Relaxed crystal structures

AgBiO3 (R-3), relaxed in HSE06:
{"group": "R-3", "cell": {"a": 5.622, "c": 16.509}, "sites": [["Ag", "6c", 0, 0, 0.3676], ["Bi", "6c", 0, 0, 0.1603], ["O", "18f", 0.3225, 0.0439, 0.2375]]}

BiCuO2 (C2/c), relaxed in HSE06:
{"group": "C2/c", "cell": {"a": 6.017, "b": 8.491, "c": 5.776, "beta": 94.13}, "sites": [["Cu", "4b", 0, 0.5, 0], ["Bi", "4e", 0, 0.115, 0.25], ["O", "8f", 0.2033, 0.0437, 0.9499]]}

BiCuO2 (P21/m), relaxed in HSE06:
{"group": "P2_1/m", "cell": {"a": 6.153, "b": 3.569, "c": 6.844, "beta": 116.26}, "sites": [["Bi", "2e", 0.0527, 0.25, 0.2525], ["Cu", "2e", 0.4758, 0.25, 0.8291], ["O", "2e", 0.1448, 0.25, 0.7085], ["O", "2e", 0.8035, 0.25, 0.9166]]}

PbBiCu3O4 (P2/c), relaxed in HSE06:
{"group": "P2/c", "cell": {"a": 6.082, "b": 8.317, "c": 5.987, "beta": 92.13}, "sites": [["Bi", "2e", 0, 0.102, 0.25], ["Pb", "2f", 0.5, 0.3733, 0.25], ["Cu", "2c", 0, 0.5, 0], ["Cu", "4g", 0.2384, 0.2563, 0.7562], ["O", "4g", 0.1876, 0.0717, 0.9191], ["O", "4g", 0.2857, 0.4369, 0.5828]]}

YBi2CuO4Br2 (I-4m2), relaxed in HSE06:
{"group": "I-4m2", "cell": {"a": 3.877, "c": 24.59}, "sites": [["Y", "2a", 0, 0, 0], ["Bi", "4e", 0, 0, 0.3997], ["Cu", "2c", 0, 0.5, 0.25], ["Br", "4e", 0, 0, 0.1876], ["O", "4f", 0, 0.5, 0.0561], ["O", "4f", 0, 0.5, 0.9441]]}

YBi2CuO4Cl2 (I-4m2), relaxed in HSE06:
{"group": "I-4m2", "cell": {"a": 3.854, "c": 23.354}, "sites": [["Y", "2a", 0, 0, 0], ["Bi", "4e", 0, 0, 0.3938], ["Cu", "2c", 0, 0.5, 0.25], ["Cl", "4e", 0, 0, 0.1914], ["O", "4f", 0, 0.5, 0.0593], ["O", "4f", 0, 0.5, 0.941]]}

NdBi2CuO4Cl2 (I-4m2), relaxed in HSE06:
{"group": "I-4m2", "cell": {"a": 3.919, "c": 23.385}, "sites": [["Nd", "2a", 0, 0, 0], ["Bi", "4e", 0, 0, 0.3913], ["Cu", "2c", 0, 0.5, 0.25], ["Cl", "4e", 0, 0, 0.1931], ["O", "4f", 0, 0.5, 0.0631], ["O", "4f", 0, 0.5, 0.9373]]}

LaBi2CuO4Br2 (I-4m2), relaxed in HSE06:
{"group": "I-4m2", "cell": {"a": 3.97, "c": 24.658}, "sites": [["La", "2a", 0, 0, 0], ["Bi", "4e", 0, 0, 0.3961], ["Cu", "2c", 0, 0.5, 0.25], ["Br", "4e", 0, 0, 0.1896], ["O", "4f", 0, 0.5, 0.0614], ["O", "4f", 0, 0.5, 0.9389]]}

LaBi2CuO4Br2 (C222), relaxed in HSE06:
{"group": "C222", "cell": {"a": 5.64, "b": 25.968, "c": 5.64}, "sites": [["La", "4k", 0.25, 0.25, 0.2493], ["Bi", "8l", 0.2504, 0.1519, 0.7493], ["Cu", "4g", 0, 0.0524, 0], ["Br", "8l", 0.2778, 0.0655, 0.2779], ["O", "4g", 0, 0.1921, 0], ["O", "4g", 0, 0.308, 0], ["O", "4h", 0, 0.192, 0.5], ["O", "4h", 0, 0.3079, 0.5]]}

LaBi2CuO4Br2 (Cccm), relaxed in HSE06:
{"group": "Cccm", "cell": {"a": 5.62, "b": 24.844, "c": 5.614}, "sites": [["La", "4e", 0.25, 0.25, 0], ["Bi", "8l", 0.7515, 0.147, 0], ["Cu", "4a", 0, 0, 0.25], ["Br", "8l", 0.244, 0.0619, 0], ["O", "8h", 0, 0.1894, 0.25], ["O", "8h", 0, 0.3109, 0.25]]}
